Relaxed structures from a DFT study of the gas-phase addition MoO2Cl2 + SiH4 → MoO(SiH3)(OH)Cl2

They can include metastable forms and fragments. Learned potentials proposed many of the starting structures.

A free molecule (2 Cl, 4 H, 1 Mo, 2 O and 1 Si atoms, singlet), relaxed in ωB97X-D3(BJ):
10
pbc="F F F"
Mo -0.675 0.619 0.451
Cl -0.069 2.185 -1.042
Cl 0.507 -1.115 1.525
O -0.52 1.38 2.148
H 0.135 1.096 2.803
O -2.175 0.033 0.133
Si 0.537 -0.869 -1.245
H 1.986 -0.604 -1.108
H 0.074 -0.429 -2.588
H 0.199 -2.296 -1.076
